Relaxed structures: WRu4Al3

In WRu4Al3, every Ru atom was replaced by Co, Ni or Cu. Each began in the structure of WRu4Al3, and the atoms and the lattice relaxed within its symmetry.

WCo4Al3 (I4/mmm), spin-polarized, relaxed in HSE06 (our DFT code):
{"group": "I4/mmm", "cell": {"a": 4.108, "c": 11.484}, "sites": [["Al", "2b", 0, 0, 0.5], ["Al", "4e", 0, 0, 0.2501], ["Co", "8g", 0, 0.5, 0.1233], ["W", "2a", 0, 0, 0]]}

WNi4Al3 (I4/mmm), relaxed in HSE06 (our DFT code):
{"group": "I4/mmm", "cell": {"a": 4.195, "c": 11.184}, "sites": [["Al", "2b", 0, 0, 0.5], ["Al", "4e", 0, 0, 0.2492], ["Ni", "8g", 0, 0.5, 0.1206], ["W", "2a", 0, 0, 0]]}

WCu4Al3 (I4/mmm), relaxed in PBEsol (our DFT code):
{"group": "I4/mmm", "cell": {"a": 3.85, "c": 14.062}, "sites": [["Al", "2b", 0, 0, 0.5], ["Al", "4e", 0, 0, 0.2436], ["Cu", "8g", 0, 0.5, 0.1306], ["W", "2a", 0, 0, 0]]}

WCu4Al3 (I4/mmm), relaxed in r2SCAN+rVV10 (our DFT code):
{"group": "I4/mmm", "cell": {"a": 3.844, "c": 14.085}, "sites": [["Al", "2b", 0, 0, 0.5], ["Al", "4e", 0, 0, 0.2435], ["Cu", "8g", 0, 0.5, 0.131], ["W", "2a", 0, 0, 0]]}

WCu4Al3 (I4/mmm), relaxed in HSE06 (our DFT code):
{"group": "I4/mmm", "cell": {"a": 3.871, "c": 14.252}, "sites": [["Al", "2b", 0, 0, 0.5], ["Al", "4e", 0, 0, 0.2407], ["Cu", "8g", 0, 0.5, 0.1304], ["W", "2a", 0, 0, 0]]}

WCu4Al3 (I4/mmm), relaxed in LDA (SIESTA):
{"group": "I4/mmm", "cell": {"a": 3.818, "c": 13.891}, "sites": [["Al", "2b", 0, 0, 0.5], ["Al", "4e", 0, 0, 0.2434], ["Cu", "8g", 0, 0.5, 0.1306], ["W", "2a", 0, 0, 0]]}

WCo4Al3 (I4/mmm), held on the lattice of WRu4Al3, spin-polarized, relaxed in r2SCAN (our DFT code):
{"group": "I4/mmm", "cell": {"a": 4.263, "c": 12.032}, "sites": [["Al", "2b", 0, 0, 0.5], ["Al", "4e", 0, 0, 0.2487], ["Co", "8g", 0, 0.5, 0.1202], ["W", "2a", 0, 0, 0]]}

WCo4Al3 (I4/mmm), held on the lattice of WRu4Al3, spin-polarized, relaxed in PBEsol (our DFT code):
{"group": "I4/mmm", "cell": {"a": 4.251, "c": 11.996}, "sites": [["Al", "2b", 0, 0, 0.5], ["Al", "4e", 0, 0, 0.2487], ["Co", "8g", 0, 0.5, 0.1197], ["W", "2a", 0, 0, 0]]}

WCo4Al3 (I4/mmm), held on the lattice of WRu4Al3, spin-polarized, relaxed in r2SCAN+rVV10 (our DFT code):
{"group": "I4/mmm", "cell": {"a": 4.253, "c": 12.007}, "sites": [["Al", "2b", 0, 0, 0.5], ["Al", "4e", 0, 0, 0.2489], ["Co", "8g", 0, 0.5, 0.1202], ["W", "2a", 0, 0, 0]]}

WCo4Al3 (I4/mmm), held on the lattice of WRu4Al3, spin-polarized, relaxed in HSE06 (our DFT code) (doubtful):
{"group": "I4/mmm", "cell": {"a": 4.244, "c": 11.993}, "sites": [["Al", "2b", 0, 0, 0.5], ["Al", "4e", 0, 0, 0.2452], ["Co", "8g", 0, 0.5, 0.1213], ["W", "2a", 0, 0, 0]]}
